Relaxed point defects in NbAsO5 (P4/n)

Each is one defect in a periodic cell, named by the atoms that it adds and removes. Nearby atoms may have rearranged, and its site needn't be the most stable one. Unless it was free, the lattice is the bulk crystal's, which may come from another functional.

F in place of one O atom (As12FNb12O59, charge -1), loosely relaxed in r2SCAN:
84
Lattice="6.569 -6.569 4.0834 -6.569 -6.569 -4.0834 6.569 0 -8.1667" pbc="T T T"
O 1.262 -6.884 -11.284
Nb 1.657 -4.925 -11.054
O 1.677 -4.948 -9.267
O 4.586 -10.162 -9.176
O 2.962 -7.809 -9.169
O -1.317 -6.238 -9.147
O 4.552 -3.58 -9.143
As 4.985 -11.486 -8.208
As 4.913 -4.901 -8.168
As 1.665 -8.139 -8.125
O 2 -2.9 -7.353
O -0.371 -4.503 -7.274
O 6.287 -11.08 -7.215
O 2.041 -9.492 -7.207
O 7.851 -6.904 -7.16
O 1.282 -6.798 -7.2
O 3.599 -5.275 -7.191
O 6.272 -4.548 -7.226
O -1.628 -8.22 -7.078
O 4.737 -8.186 -7.117
O 5.053 -1.684 -7.064
Nb 8.216 -4.924 -6.953
Nb 1.626 -4.749 -7.002
F 6.402 -9.277 -5.329
Nb 4.752 -8.271 -5.327
Nb -1.655 -8.209 -5.287
Nb 4.973 -1.66 -5.284
O 8.204 -4.937 -5.165
O 1.613 -4.808 -5.191
O 1.656 -11.423 -5.096
O 4.62 -3.649 -5.054
O 0.278 -8.672 -5.022
O -3.586 -7.793 -5.028
O 2.867 -7.807 -5.003
O 5.379 -6.368 -5.019
O -1.206 -6.262 -5.039
O 6.914 -1.979 -5.015
O 3.003 -1.322 -5.037
O 4.162 -10.195 -4.939
O 9.794 -7.634 -4.858
As 8.177 -8.006 -4.26
As 4.839 -11.49 -4.092
As 4.985 -4.989 -4.101
As -1.616 -4.929 -4.092
As 1.658 -1.663 -4.096
As 1.561 -8.241 -4.028
O 3.606 -5.364 -3.197
O 3.581 -11.958 -3.054
O -0.323 -11.116 -3.142
O 1.175 -6.875 -3.13
O -2.951 -5.324 -3.146
O 10.23 -5.241 -3.15
O 6.278 -4.573 -3.112
O -0.303 -4.519 -3.121
O 2.047 -2.967 -3.1
O 1.984 -9.527 -3.035
O -1.632 -8.188 -3.005
O 4.963 -8.228 -3.016
Nb 1.637 -11.518 -2.873
O 8.038 -6.803 -2.948
Nb 1.663 -4.927 -2.91
Nb 8.264 -4.921 -2.816
Nb -1.662 -8.19 -1.208
Nb 4.946 -8.217 -1.214
O 1.636 -11.498 -1.072
O 1.678 -4.952 -1.113
O 4.547 -10.175 -0.97
O 6.895 -8.618 -0.97
O 2.971 -7.825 -0.981
O 5.302 -6.25 -0.991
O 4.494 -3.602 -0.955
O 0.371 -2.06 -0.975
O 0.299 -8.586 -0.895
O -1.255 -6.241 -0.946
As 1.665 -8.211 0.013
As 4.916 -4.933 -0.012
As 1.657 -1.643 0.013
O 7.81 -6.899 0.93
O 2.081 -9.519 0.992
O 4.941 -8.189 1.045
O 3.605 -5.338 0.966
O 2.07 -2.976 0.959
Nb 4.973 -8.186 2.858
O 5.493 -6.231 3.123

F in place of one O atom (As24FNb24O119, charge +1), loosely relaxed in r2SCAN:
168
Lattice="-13.138 0 0 0 -13.138 0 -6.569 -6.569 12.2501" pbc="T T T"
As -8.211 -11.496 0.003
As -1.642 -11.496 0.013
As -11.498 -8.208 0.013
As -4.934 -8.209 0.005
As -8.218 -4.927 0.001
As -1.647 -4.926 0.015
As -11.495 -1.642 0.002
As -4.929 -1.641 0.005
O -11.887 -13.452 0.964
O -5.321 -13.45 0.965
O -9.538 -11.883 0.966
O -2.967 -11.881 0.98
O -13.449 -11.101 0.968
O -6.885 -11.096 0.965
O -11.121 -9.529 0.99
O -4.534 -9.532 0.97
O -11.9 -6.889 0.983
O -5.334 -6.882 0.963
O -9.544 -5.324 0.963
O -2.973 -5.325 0.976
O -13.456 -4.534 0.974
O -6.891 -4.533 0.963
O -11.102 -2.97 0.962
O -4.536 -2.97 0.965
O -8.213 -8.214 1.092
O -8.21 -1.646 1.091
O -1.646 -1.645 1.097
Nb -11.493 -11.498 1.208
Nb -4.928 -11.494 1.207
O -1.631 -8.2 1.154
Nb -11.499 -4.924 1.209
Nb -4.935 -4.924 1.207
Nb -8.19 -8.216 2.877
Nb -1.81 -8.175 2.932
Nb -8.207 -1.643 2.882
Nb -1.647 -1.648 2.888
O -11.501 -11.486 3.009
O -4.924 -11.488 3.004
O -11.498 -4.917 3.008
O -4.937 -4.93 3.004
O -10.169 -14.371 3.118
O -3.6 -14.383 3.126
O -14.374 -12.825 3.132
O -7.814 -12.821 3.124
O -8.624 -10.16 3.135
O -1.951 -10.144 3.144
O -6.263 -8.636 3.129
O -10.176 -7.772 3.103
O -3.686 -7.789 3.114
O -7.819 -6.262 3.132
O -8.618 -3.601 3.132
O -2.034 -3.612 3.13
O -12.823 -2.053 3.121
O -6.254 -2.042 3.125
F -12.73 -8.603 3.179
O -14.365 -6.277 3.156
As -11.495 -14.78 4.062
As -4.928 -14.779 4.081
As -14.76 -11.505 4.099
As -8.208 -11.494 4.081
As -4.985 -8.216 4.134
As -14.78 -4.931 4.097
As -8.217 -4.928 4.086
As -11.347 -8.16 4.208
O -11.902 -13.471 5.045
O -5.323 -13.455 5.044
O -9.536 -11.887 5.043
O -2.967 -11.872 5.037
O -6.881 -11.087 5.038
O -11.964 -6.877 5.049
O -9.552 -5.343 5.034
O -2.977 -5.343 5.037
O -6.893 -4.532 5.048
O -11.087 -2.951 5.047
O -4.529 -2.965 5.044
O -13.438 -11.1 5.058
O -11.087 -9.54 5.074
O -4.511 -9.533 5.05
O -5.363 -6.88 5.064
O -13.451 -4.535 5.054
O -14.78 -14.785 5.169
O -8.214 -14.779 5.17
O -14.755 -8.225 5.151
O -8.237 -8.21 5.173
Nb -11.492 -11.546 5.292
Nb -4.931 -11.509 5.287
Nb -11.49 -4.876 5.289
Nb -4.933 -4.908 5.289
Nb -14.783 -14.786 6.966
Nb -8.214 -14.781 6.965
Nb -14.778 -8.219 6.967
Nb -8.214 -8.213 6.976
O -11.489 -11.515 7.081
O -4.93 -11.5 7.076
O -11.488 -4.917 7.077
O -4.928 -4.916 7.078
O -15.174 -16.746 7.204
O -8.609 -16.74 7.21
O -12.824 -15.178 7.211
O -6.257 -15.177 7.21
O -16.74 -14.39 7.208
O -10.171 -14.387 7.212
O -14.388 -12.826 7.205
O -7.819 -12.824 7.21
O -15.17 -10.169 7.21
O -8.606 -10.169 7.215
O -12.826 -8.608 7.215
O -6.255 -8.606 7.204
O -16.733 -7.825 7.201
O -10.179 -7.817 7.203
O -14.39 -6.263 7.206
O -7.825 -6.257 7.214
As -11.498 -14.782 8.172
As -4.93 -14.783 8.17
As -14.779 -11.501 8.17
As -8.211 -11.499 8.174
As -11.498 -8.212 8.178
As -4.926 -8.214 8.166
As -14.782 -4.933 8.168
As -8.213 -4.927 8.174
O -13.452 -17.675 9.123
O -6.884 -17.672 9.132
O -17.671 -16.109 9.131
O -11.101 -16.109 9.132
O -11.892 -13.455 9.133
O -5.322 -13.453 9.128
O -16.109 -11.892 9.126
O -9.539 -11.893 9.134
O -13.45 -11.104 9.125
O -6.883 -11.102 9.13
O -17.67 -9.541 9.124
O -11.099 -9.542 9.129
O -11.892 -6.882 9.131
O -5.318 -6.883 9.12
O -16.11 -5.326 9.127
O -9.541 -5.321 9.133
O -14.784 -14.782 9.248
O -14.779 -8.213 9.244
O -8.212 -14.78 9.259
O -8.217 -8.212 9.255
Nb -18.065 -18.064 9.38
Nb -11.495 -18.062 9.384
Nb -18.065 -11.498 9.379
Nb -11.495 -11.501 9.383
Nb -14.784 -14.781 11.04
Nb -8.211 -14.778 11.045
Nb -14.781 -8.212 11.041
Nb -8.213 -8.212 11.05
O -18.063 -18.06 11.173
O -11.495 -18.062 11.176
O -18.068 -11.5 11.172
O -11.497 -11.497 11.175
O -15.177 -16.736 11.295
O -8.608 -16.73 11.314
O -12.828 -15.177 11.295
O -6.259 -15.174 11.307
O -16.74 -14.386 11.304
O -10.163 -14.381 11.313
O -14.391 -12.826 11.296
O -7.818 -12.826 11.312
O -15.179 -10.167 11.292
O -8.609 -10.168 11.304
O -12.826 -8.606 11.295
O -6.257 -8.604 11.296
O -16.736 -7.817 11.293
O -10.169 -7.816 11.297
O -14.387 -6.257 11.297
O -7.822 -6.255 11.302

F in place of one O atom (As24FNb24O119, atomic moments summing to 0.9 μB), loosely relaxed in r2SCAN:
168
Lattice="-13.138 0 0 0 -13.138 0 -6.569 -6.569 12.2501" pbc="T T T"
As -1.642 -11.497 0.006
As -11.498 -8.209 0.038
As -8.213 -4.926 0.003
As -1.641 -4.931 0.006
As -11.492 -1.645 0.002
As -4.925 -1.642 0.004
O -4.538 -9.536 0.948
O -5.32 -6.885 0.945
O -11.891 -13.452 0.956
O -5.322 -13.452 0.961
O -9.54 -11.888 0.954
O -2.975 -11.892 0.956
O -13.459 -11.097 0.971
O -6.886 -11.099 0.955
O -11.098 -9.523 1.016
O -11.884 -6.906 1.038
O -9.533 -5.326 0.973
O -2.967 -5.326 0.968
O -13.448 -4.548 0.966
O -6.88 -4.528 0.952
O -11.097 -2.972 0.964
O -4.53 -2.972 0.959
O -8.184 -8.208 1.063
O -1.771 -8.193 1.075
O -1.638 -1.655 1.097
O -8.208 -1.635 1.085
Nb -11.496 -11.498 1.2
Nb -4.93 -11.494 1.208
Nb -11.491 -4.926 1.215
Nb -4.926 -4.929 1.206
Nb -8.156 -8.205 2.86
Nb -1.817 -8.222 2.863
Nb -1.638 -1.655 2.891
Nb -8.211 -1.636 2.879
O -11.488 -11.509 2.993
O -4.938 -11.5 3.002
F -13.103 -8.964 2.996
O -11.497 -4.914 3.009
O -4.92 -4.929 2.999
O -10.165 -14.379 3.122
O -3.597 -14.398 3.126
O -14.417 -12.822 3.124
O -7.825 -12.814 3.127
O -2.213 -10.186 3.141
O -8.619 -10.15 3.124
O -6.236 -8.653 3.141
O -14.354 -6.32 3.149
O -7.683 -6.245 3.138
O -8.576 -3.599 3.114
O -2.003 -3.63 3.125
O -12.818 -2.016 3.131
O -6.252 -2.037 3.124
O -3.688 -7.778 3.155
O -9.981 -7.613 3.247
As -11.407 -8.132 4.044
As -4.926 -14.785 4.083
As -11.493 -14.75 4.094
As -14.827 -11.492 4.077
As -8.226 -11.483 4.082
As -14.751 -4.961 4.086
As -8.164 -4.927 4.071
As -4.978 -8.221 4.161
O -5.332 -13.465 5.048
O -11.893 -13.42 5.043
O -9.55 -11.883 5.042
O -13.476 -11.065 4.993
O -6.891 -11.103 5.042
O -11.054 -9.513 5.002
O -9.505 -5.304 5.023
O -2.959 -5.345 5.028
O -13.432 -4.552 5.045
O -4.515 -2.968 5.045
O -11.098 -2.943 5.047
O -2.986 -11.916 5.072
O -4.531 -9.543 5.093
O -11.839 -6.863 5.116
O -5.351 -6.883 5.101
O -6.86 -4.503 5.058
O -14.782 -14.789 5.173
O -8.209 -14.781 5.169
O -14.787 -8.227 5.152
O -8.139 -8.232 5.188
Nb -4.941 -11.515 5.303
Nb -11.511 -11.444 5.272
Nb -11.46 -4.908 5.299
Nb -4.911 -4.918 5.296
Nb -14.773 -8.221 6.949
Nb -14.782 -14.785 6.968
Nb -8.212 -14.785 6.964
Nb -8.192 -8.219 6.976
O -11.517 -11.455 7.068
O -4.945 -11.517 7.097
O -11.464 -4.9 7.095
O -4.904 -4.911 7.09
O -15.172 -16.745 7.205
O -8.601 -16.74 7.215
O -12.825 -15.177 7.208
O -6.254 -15.181 7.21
O -16.739 -14.39 7.212
O -10.167 -14.386 7.21
O -14.387 -12.827 7.206
O -7.812 -12.831 7.214
O -15.175 -10.174 7.208
O -8.596 -10.175 7.219
O -12.82 -8.61 7.204
O -6.239 -8.62 7.238
O -16.725 -7.821 7.223
O -10.153 -7.83 7.203
O -14.384 -6.264 7.205
O -7.808 -6.257 7.213
As -11.497 -14.781 8.165
As -4.929 -14.783 8.171
As -14.782 -11.502 8.169
As -8.208 -11.504 8.174
As -11.488 -8.213 8.158
As -4.911 -8.217 8.188
As -14.775 -4.934 8.164
As -8.204 -4.931 8.172
O -13.448 -17.676 9.122
O -6.874 -17.674 9.129
O -17.672 -16.105 9.138
O -11.1 -16.105 9.128
O -5.323 -13.461 9.137
O -11.897 -13.447 9.113
O -16.11 -11.898 9.127
O -9.542 -11.897 9.124
O -13.458 -11.101 9.129
O -6.883 -11.112 9.14
O -17.658 -9.549 9.145
O -11.104 -9.535 9.129
O -11.881 -6.882 9.112
O -5.307 -6.883 9.139
O -16.102 -5.323 9.128
O -9.529 -5.323 9.137
O -14.793 -14.78 9.254
O -8.203 -14.785 9.253
O -14.775 -8.218 9.251
O -8.203 -8.21 9.269
Nb -18.056 -18.063 9.377
Nb -11.488 -18.064 9.368
Nb -18.065 -11.505 9.384
Nb -11.498 -11.491 9.364
Nb -14.789 -14.779 11.05
Nb -8.221 -14.782 11.046
Nb -14.777 -8.213 11.045
Nb -8.209 -8.214 11.06
O -11.497 -18.068 11.163
O -18.061 -18.048 11.172
O -18.066 -11.521 11.18
O -11.494 -11.493 11.158
O -15.181 -16.738 11.288
O -8.601 -16.74 11.292
O -12.828 -15.174 11.271
O -6.268 -15.172 11.345
O -16.751 -14.384 11.314
O -10.181 -14.389 11.259
O -14.394 -12.821 11.288
O -7.818 -12.828 11.297
O -15.183 -10.167 11.298
O -8.604 -10.172 11.299
O -12.821 -8.605 11.293
O -6.251 -8.615 11.298
O -16.735 -7.816 11.295
O -10.165 -7.816 11.297
O -14.385 -6.255 11.287
O -7.806 -6.258 11.305
As -14.781 -18.065 12.245
As -11.501 -14.781 12.232

F in place of one O atom (As12FNb12O59, charge +1), loosely relaxed in HSE06:
84
Lattice="6.569 -6.569 4.0834 -6.569 -6.569 -4.0834 6.569 0 -8.1667" pbc="T T T"
O 1.286 -6.875 -11.29
Nb 1.645 -4.923 -11.046
O 1.642 -4.916 -9.268
O 4.575 -10.158 -9.103
O 2.988 -7.846 -9.12
O -1.298 -6.265 -9.116
O 4.579 -3.586 -9.113
As 4.931 -11.504 -8.171
As 1.642 -8.204 -8.197
As 4.932 -4.929 -8.168
O 6.261 -11.157 -7.213
O 2.005 -9.522 -7.222
O 1.276 -6.886 -7.225
O 7.858 -6.883 -7.211
O 3.593 -5.273 -7.216
O -0.296 -4.579 -7.209
O 6.264 -4.579 -7.213
O 2.009 -2.978 -7.205
O -1.665 -8.213 -7.084
O 4.9 -1.642 -7.072
O 4.929 -8.199 -7.007
Nb 1.644 -4.967 -6.966
Nb 8.214 -4.932 -6.963
Nb -1.674 -8.214 -5.307
Nb 4.923 -1.648 -5.293
Nb 4.751 -8.182 -5.247
O 1.648 -4.944 -5.194
O 8.215 -4.927 -5.184
O 2.882 -7.85 -5.066
O 9.561 -7.829 -5.078
O 6.876 -2.001 -5.051
O 2.968 -1.3 -5.065
O 4.664 -10.137 -5.034
O 0.272 -8.589 -5.047
F 6.974 -8.554 -4.997
O -3.6 -7.848 -5.035
O -1.296 -6.269 -5.044
O 5.291 -6.288 -5.01
O 4.585 -3.602 -5.04
As 4.941 -11.498 -4.08
As 1.56 -8.216 -4.058
As -1.643 -4.931 -4.095
As 4.929 -4.929 -4.077
As 1.643 -1.642 -4.095
As 8.375 -8.166 -3.986
O -0.308 -11.147 -3.154
O 3.589 -11.811 -3.146
O 1.998 -9.538 -3.141
O 1.259 -6.871 -3.124
O 7.808 -6.87 -3.144
O -2.979 -5.27 -3.139
O 3.586 -5.293 -3.144
O 10.153 -5.289 -3.142
O -0.308 -4.574 -3.144
O 6.267 -4.583 -3.129
O 1.998 -2.974 -3.142
O -1.64 -8.217 -2.984
O 4.944 -8.222 -3.015
Nb 1.632 -11.501 -2.883
Nb 1.637 -4.915 -2.879
Nb 8.22 -4.872 -2.889
Nb -1.63 -8.213 -1.213
Nb 4.931 -8.218 -1.223
O 1.637 -11.492 -1.109
O 1.642 -4.922 -1.106
O 8.227 -4.909 -1.118
O 4.579 -10.159 -0.959
O 0.314 -8.56 -0.958
O 6.875 -8.562 -0.961
O 2.989 -7.87 -0.954
O 5.271 -6.272 -0.962
O 4.556 -3.597 -0.961
O 0.335 -2.002 -0.952
O -1.291 -6.267 -0.948
As 1.648 -8.209 -0.004
As 4.917 -4.932 -0.015
As 1.656 -1.64 0.022
O 7.87 -6.875 0.939
O 3.591 -5.283 0.948
O 1.977 -9.537 0.964
O 2.006 -2.978 0.96
O 4.952 -8.219 1.089
Nb 4.992 -8.222 2.861
O 5.279 -6.271 3.127

F in place of one O atom (As12FNb12O59, atomic moments summing to 0.8 μB), loosely relaxed in HSE06:
84
Lattice="6.569 -6.569 4.0834 -6.569 -6.569 -4.0834 6.569 0 -8.1667" pbc="T T T"
O 1.292 -6.872 -11.284
Nb 1.651 -4.921 -11.048
O 1.672 -4.933 -9.275
O 4.622 -10.164 -9.139
O 2.975 -7.866 -9.15
O -1.34 -6.258 -9.128
O 4.586 -3.573 -9.122
As 4.977 -11.499 -8.184
As 1.656 -8.182 -8.16
As 4.92 -4.914 -8.17
O -0.324 -4.542 -7.283
O 2.051 -2.95 -7.282
O 6.273 -11.116 -7.185
O 1.996 -9.524 -7.216
O 1.312 -6.84 -7.221
O 3.595 -5.257 -7.204
O 6.274 -4.587 -7.231
O -1.651 -8.217 -7.07
O 4.788 -8.194 -7.077
O 7.879 -6.895 -7.146
O 5.003 -1.671 -7.054
Nb 1.631 -4.864 -6.988
Nb 8.215 -4.925 -6.957
Nb -1.665 -8.212 -5.295
Nb 4.724 -8.22 -5.307
Nb 4.946 -1.658 -5.286
O 1.678 -11.474 -5.176
F 6.595 -8.893 -5.152
O 1.614 -4.877 -5.208
O 8.202 -4.917 -5.183
O 2.987 -1.339 -5.053
O 4.393 -10.174 -5.02
O 0.265 -8.617 -5.027
O -3.582 -7.824 -5.017
O 2.852 -7.829 -5.023
O -1.263 -6.267 -5.039
O 5.31 -6.333 -5.009
O 4.627 -3.627 -5.044
O 6.888 -1.97 -5.021
O 9.762 -7.668 -4.933
As 4.877 -11.49 -4.097
As 8.32 -8.126 -4.148
As 4.956 -4.962 -4.088
As -1.63 -4.931 -4.094
As 1.646 -1.652 -4.105
As 1.547 -8.222 -4.035
O -0.307 -11.151 -3.173
O -2.972 -5.278 -3.152
O 3.583 -5.304 -3.181
O 10.186 -5.26 -3.176
O 3.582 -11.855 -3.09
O 1.963 -9.537 -3.094
O 1.218 -6.867 -3.118
O 7.918 -6.858 -3.075
O -0.306 -4.564 -3.133
O 6.274 -4.609 -3.118
O 1.989 -2.973 -3.129
O -1.63 -8.205 -2.982
O 4.906 -8.226 -3.002
Nb 1.633 -11.509 -2.877
Nb 1.645 -4.92 -2.889
Nb 8.246 -4.915 -2.87
Nb -1.645 -8.206 -1.205
Nb 4.93 -8.218 -1.221
O 1.627 -11.491 -1.1
O 1.662 -4.939 -1.112
O 4.584 -10.165 -0.961
O 6.879 -8.565 -0.977
O 5.254 -6.262 -0.98
O 4.532 -3.595 -0.955
O 0.376 -2.019 -0.958
O 0.302 -8.543 -0.898
O 2.977 -7.864 -0.943
O -1.305 -6.254 -0.95
As 1.655 -8.204 0.029
As 4.911 -4.933 -0.018
As 1.669 -1.635 0.029
O 7.865 -6.882 0.925
O 2.016 -9.526 0.997
O 3.596 -5.29 0.962
O 2.026 -2.979 0.961
O 4.973 -8.205 1.073
Nb 5.022 -8.205 2.855
O 5.434 -6.25 3.143

F in place of one O atom (As12FNb12O59, charge -1), loosely relaxed in HSE06:
84
Lattice="6.569 -6.569 4.0834 -6.569 -6.569 -4.0834 6.569 0 -8.1667" pbc="T T T"
O 1.308 -6.873 -11.289
Nb 1.661 -4.921 -11.057
O 1.686 -4.943 -9.285
O 4.635 -10.155 -9.168
O 2.968 -7.853 -9.162
O -1.367 -6.249 -9.138
O 4.601 -3.575 -9.138
As 4.989 -11.483 -8.202
As 4.915 -4.901 -8.168
As 1.665 -8.137 -8.126
O 1.967 -2.908 -7.354
O -0.362 -4.543 -7.29
O 6.298 -11.117 -7.216
O 1.997 -9.496 -7.216
O 7.898 -6.894 -7.17
O 1.323 -6.79 -7.21
O 3.592 -5.225 -7.2
O 6.281 -4.594 -7.233
O -1.634 -8.225 -7.059
O 4.732 -8.186 -7.104
Nb 8.217 -4.926 -6.955
Nb 1.625 -4.751 -7.007
O 5.05 -1.685 -7.043
F 6.406 -9.25 -5.33
Nb 4.753 -8.272 -5.331
Nb -1.655 -8.214 -5.286
Nb 4.969 -1.661 -5.278
O 8.211 -4.94 -5.181
O 1.61 -4.799 -5.216
O 1.657 -11.418 -5.108
O 4.665 -3.645 -5.052
O 0.268 -8.631 -5.013
O -3.578 -7.837 -5.017
O 2.87 -7.849 -4.996
O 5.341 -6.376 -5.01
O -1.251 -6.272 -5.035
O 6.902 -1.934 -5.003
O 3.009 -1.372 -5.026
O 4.192 -10.192 -4.94
O 9.796 -7.689 -4.843
As 8.171 -8.005 -4.247
As 4.835 -11.49 -4.093
As 4.984 -4.989 -4.105
As -1.617 -4.931 -4.096
As 1.655 -1.661 -4.095
As 1.559 -8.239 -4.028
O -0.316 -11.162 -3.154
O -2.957 -5.28 -3.154
O 3.597 -5.318 -3.21
O 10.223 -5.19 -3.159
O 3.572 -11.918 -3.056
O 1.218 -6.865 -3.14
O -0.295 -4.562 -3.136
O 6.288 -4.627 -3.122
O 1.996 -2.971 -3.104
O 1.94 -9.534 -3.043
O -1.636 -8.19 -2.985
O 4.957 -8.23 -2.996
Nb 1.637 -11.515 -2.873
O 8.096 -6.795 -2.946
Nb 1.662 -4.924 -2.913
Nb 8.266 -4.917 -2.808
Nb -1.664 -8.191 -1.204
Nb 4.943 -8.22 -1.213
O 1.636 -11.499 -1.092
O 1.679 -4.946 -1.134
O 4.59 -10.169 -0.966
O 6.885 -8.574 -0.961
O 2.978 -7.868 -0.976
O 5.256 -6.26 -0.986
O 0.369 -2.016 -0.963
O 0.293 -8.539 -0.889
O -1.301 -6.247 -0.94
O 4.536 -3.599 -0.947
As 1.666 -8.209 0.01
As 4.914 -4.938 -0.013
As 1.66 -1.64 0.019
O 7.854 -6.889 0.924
O 2.041 -9.524 0.979
O 3.597 -5.296 0.962
O 2.024 -2.982 0.956
O 4.939 -8.191 1.063
Nb 4.979 -8.187 2.857
O 5.453 -6.235 3.134
